Relaxed crystal structures

PtGa2I8 (C2/m), relaxed in r2SCAN+rVV10:
{"group": "C2/m", "cell": {"a": 13.708, "b": 8.289, "c": 7.595, "beta": 94.73}, "sites": [["Pt", "2a", 0, 0, 0], ["Ga", "4i", 0.2119, 0, 0.3408], ["I", "4i", 0.1588, 0, 0.6496], ["I", "4i", 0.3921, 0, 0.3162], ["I", "8j", 0.117, 0.2225, 0.1436]]}

PtI3 (C2/c), relaxed in r2SCAN+rVV10:
{"group": "C2/c", "cell": {"a": 6.737, "b": 12.034, "c": 13.75, "beta": 107.81}, "sites": [["Pt", "4a", 0, 0, 0], ["Pt", "4e", 0, 0.155, 0.25], ["I", "8f", 0.2286, 0.1508, 0.1229], ["I", "8f", 0.7634, -0.004, 0.1209], ["I", "8f", 0.7568, 0.3152, 0.1382]]}

PtI4 (I41/a), relaxed in r2SCAN+rVV10:
{"group": "I4_1/a", "origin": 2, "cell": {"a": 6.781, "c": 31.157}, "sites": [["Pt", "8e", 0, 0.25, 0.9683], ["I", "16f", 0.7776, 0.9266, 0.9691], ["I", "16f", 0.2338, 0.0993, 0.9077]]}

PtI2 (P21/c), relaxed in r2SCAN+rVV10:
{"group": "P2_1/c", "cell": {"a": 6.663, "b": 8.662, "c": 6.909, "beta": 103.15}, "sites": [["Pt", "4e", 0.2382, 0.1272, 0.9974], ["I", "4e", -0.0156, 0.0834, 0.2283], ["I", "4e", 0.4616, 0.3313, 0.2349]]}

PtI2 (R-3), relaxed in r2SCAN+rVV10:
{"group": "R-3", "cell": {"a": 11.722, "c": 8.429}, "sites": [["Pt", "9d", 0.5, 0, 0.5], ["I", "18f", 0.288, 0.1996, 0.8702]]}

PtI2 (I41/a), relaxed in r2SCAN+rVV10:
{"group": "I4_1/a", "origin": 2, "cell": {"a": 7.381, "c": 13.941}, "sites": [["Pt", "8c", 0, 0, 0], ["I", "16f", 0.3019, 0.0746, 0.0886]]}

PtI2 (P41212), relaxed in r2SCAN+rVV10:
{"group": "P4_12_12", "cell": {"a": 5.492, "c": 12.912}, "sites": [["Pt", "4a", 0.3411, 0.3411, 0], ["I", "8b", 0.4937, 0.6958, 0.1206]]}

PdPtI8 (I41), relaxed in r2SCAN+rVV10:
{"group": "I4_1", "cell": {"a": 6.756, "c": 31.091}, "sites": [["Pt", "4a", 0, 0, 0.7183], ["Pd", "4a", 0, 0, 0.0331], ["I", "8b", 0.7741, 0.1772, 0.9695], ["I", "8b", 0.2235, 0.3254, 0.0313], ["I", "8b", 0.2338, 0.3519, 0.9072], ["I", "8b", 0.7641, 0.1515, 0.0941]]}

PtI3Cl (I-4), relaxed in r2SCAN+rVV10:
{"group": "I-4", "cell": {"a": 11.154, "c": 10.443}, "sites": [["Pt", "8g", 0.1204, 0.12, 0.1309], ["Cl", "8g", 0.1068, 0.1068, 0.8885], ["I", "8g", 0.1254, 0.1189, 0.3789], ["I", "8g", 0.3524, 0.1239, 0.1409], ["I", "8g", 0.1258, 0.3522, 0.1492]]}

PtI4 (Fdd2), relaxed in r2SCAN+rVV10:
{"group": "Fdd2", "cell": {"a": 12.917, "b": 12.508, "c": 8.287}, "sites": [["Pt", "8a", 0, 0, 0], ["I", "16b", 0.1602, 0.1504, -0.0103], ["I", "16b", 0.0987, 0.8867, 0.2177]]}

PtI4 (P3121), relaxed in r2SCAN+rVV10:
{"group": "P3_121", "cell": {"a": 8.104, "c": 9.571}, "sites": [["Pt", "3a", 0.1586, 0, "1/3"], ["I", "3b", 0.1565, 0, "5/6"], ["I", "3b", 0.6966, 0, "5/6"], ["I", "6c", 0.2975, 0.8165, 0.4782]]}

PtI3Cl (P-1), relaxed in r2SCAN+rVV10:
{"group": "P-1", "cell": {"a": 6.565, "b": 6.538, "c": 15.957, "alpha": 102.05, "beta": 100, "gamma": 89.74}, "sites": [["Pt", "2i", 0.9752, 0.2295, 0.9383], ["Pt", "2i", 0.7137, 0.4697, 0.4384], ["Cl", "2i", 0.1832, 0.5355, 0.9457], ["Cl", "2i", 0.4136, 0.6791, 0.4458], ["I", "2i", 0.7501, 0.8987, 0.9358], ["I", "2i", 0.1595, 0.0109, 0.8161], ["I", "2i", 0.686, 0.3258, 0.8159], ["I", "2i", 0.0428, 0.2436, 0.4363], ["I", "2i", 0.8142, 0.6425, 0.3153], ["I", "2i", 0.5006, 0.1711, 0.3167]]}

PtI2 (I41/a), relaxed in HSE06+D3:
{"group": "I4_1/a", "origin": 2, "cell": {"a": 7.265, "c": 13.766}, "sites": [["Pt", "8c", 0, 0, 0], ["I", "16f", 0.3057, 0.0729, 0.0881]]}
